Relaxed crystal structures

Ce2TeI2 (R-3m), relaxed in r2SCAN+rVV10:
{"group": "R-3m", "cell": {"a": 4.455, "c": 32.853}, "sites": [["Ce", "6c", 0, 0, 0.388], ["Te", "3a", 0, 0, 0], ["I", "6c", 0, 0, 0.2174]]}

Sb2Te3 (R-3m), relaxed in r2SCAN+rVV10:
{"group": "R-3m", "cell": {"a": 4.284, "c": 30.998}, "sites": [["Sb", "6c", 0, 0, 0.3971], ["Te", "3a", 0, 0, 0], ["Te", "6c", 0, 0, 0.2148]]}

Sb2Te3 (R-3m), relaxed in rev-vdW-DF2:
{"group": "R-3m", "cell": {"a": 4.321, "c": 30.432}, "sites": [["Sb", "6c", 0, 0, 0.3986], ["Te", "3a", 0, 0, 0], ["Te", "6c", 0, 0, 0.2117]]}

Sn3As2 (R-3m), relaxed in r2SCAN+rVV10:
{"group": "R-3m", "cell": {"a": 4.097, "c": 26.024}, "sites": [["As", "6c", 0, 0, 0.4009], ["Sn", "3a", 0, 0, 0], ["Sn", "6c", 0, 0, 0.2088]]}

CaSn2As2 (R-3m), relaxed in r2SCAN+rVV10:
{"group": "R-3m", "cell": {"a": 4.156, "c": 26.005}, "sites": [["As", "6c", 0, 0, 0.403], ["Ca", "3a", 0, 0, 0], ["Sn", "6c", 0, 0, 0.2102]]}

SrSn2As2 (R-3m), relaxed in r2SCAN+rVV10:
{"group": "R-3m", "cell": {"a": 4.225, "c": 26.698}, "sites": [["As", "6c", 0, 0, 0.4072], ["Sr", "3a", 0, 0, 0], ["Sn", "6c", 0, 0, 0.2088]]}

Ca2LaN2 (R-3m), relaxed in r2SCAN+rVV10:
{"group": "R-3m", "cell": {"a": 3.663, "c": 28.449}, "sites": [["N", "6c", 0, 0, 0.3877], ["La", "3a", 0, 0, 0], ["Ca", "6c", 0, 0, 0.2357]]}

Ba3O2 (R-3m), relaxed in r2SCAN+rVV10:
{"group": "R-3m", "cell": {"a": 3.918, "c": 31.107}, "sites": [["O", "6c", 0, 0, 0.3872], ["Ba", "3a", 0, 0, 0], ["Ba", "6c", 0, 0, 0.2351]]}

Sc2ZrC2 (R-3m), relaxed in r2SCAN+rVV10:
{"group": "R-3m", "cell": {"a": 3.324, "c": 25.294}, "sites": [["C", "6c", 0, 0, 0.3889], ["Zr", "3a", 0, 0, 0], ["Sc", "6c", 0, 0, 0.232]]}

Ca2ThN2 (R-3m), relaxed in r2SCAN+rVV10:
{"group": "R-3m", "cell": {"a": 3.637, "c": 27.48}, "sites": [["N", "6c", 0, 0, 0.3833], ["Th", "3a", 0, 0, 0], ["Ca", "6c", 0, 0, 0.2296]]}

Ba2ThN2 (R-3m), relaxed in r2SCAN+U:
{"group": "R-3m", "cell": {"a": 3.785, "c": 31.751}, "sites": [["N", "6c", 0, 0, 0.3737], ["Th", "3a", 0, 0, 0], ["Ba", "6c", 0, 0, 0.2363]]}

Ba2LaN2 (R-3m), relaxed in r2SCAN+rVV10:
{"group": "R-3m", "cell": {"a": 3.829, "c": 32.107}, "sites": [["N", "6c", 0, 0, 0.3798], ["La", "3a", 0, 0, 0], ["Ba", "6c", 0, 0, 0.2393]]}

Ba2CeN2 (R-3m), relaxed in r2SCAN+rVV10:
{"group": "R-3m", "cell": {"a": 3.733, "c": 31.303}, "sites": [["N", "6c", 0, 0, 0.3762], ["Ce", "3a", 0, 0, 0], ["Ba", "6c", 0, 0, 0.2379]]}

Ba2CeN2 (R-3m), relaxed in r2SCAN+U:
{"group": "R-3m", "cell": {"a": 3.791, "c": 31.851}, "sites": [["N", "6c", 0, 0, 0.378], ["Ce", "3a", 0, 0, 0], ["Ba", "6c", 0, 0, 0.2395]]}

Ba2NdN2 (R-3m), relaxed in r2SCAN+rVV10:
{"group": "R-3m", "cell": {"a": 3.764, "c": 32.028}, "sites": [["N", "6c", 0, 0, 0.3788], ["Nd", "3a", 0, 0, 0], ["Ba", "6c", 0, 0, 0.2401]]}

Ba2CeN2 (P4/nmm), relaxed in r2SCAN+rVV10:
{"group": "P4/nmm", "origin": 2, "cell": {"a": 3.784, "c": 19.145}, "sites": [["Ce", "2c", 0.25, 0.25, 0.0648], ["N", "2c", 0.25, 0.25, 0.1734], ["Ba", "2c", 0.25, 0.25, 0.4023], ["N", "2c", 0.25, 0.25, 0.9457], ["Ba", "2c", 0.25, 0.25, 0.7939]]}

Ba2CeN2 (C2/m), relaxed in r2SCAN+rVV10:
{"group": "C2/m", "cell": {"a": 6.486, "b": 3.74, "c": 20.855, "beta": 95.53}, "sites": [["Ba", "4i", 0.0681, 0, 0.2121], ["Ba", "4i", 0.1902, 0, 0.5745], ["Ce", "4i", 0.3112, 0, 0.9309], ["N", "2a", 0, 0, 0], ["N", "2d", 0, 0.5, 0.5], ["N", "4i", 0.3743, 0, 0.1318]]}
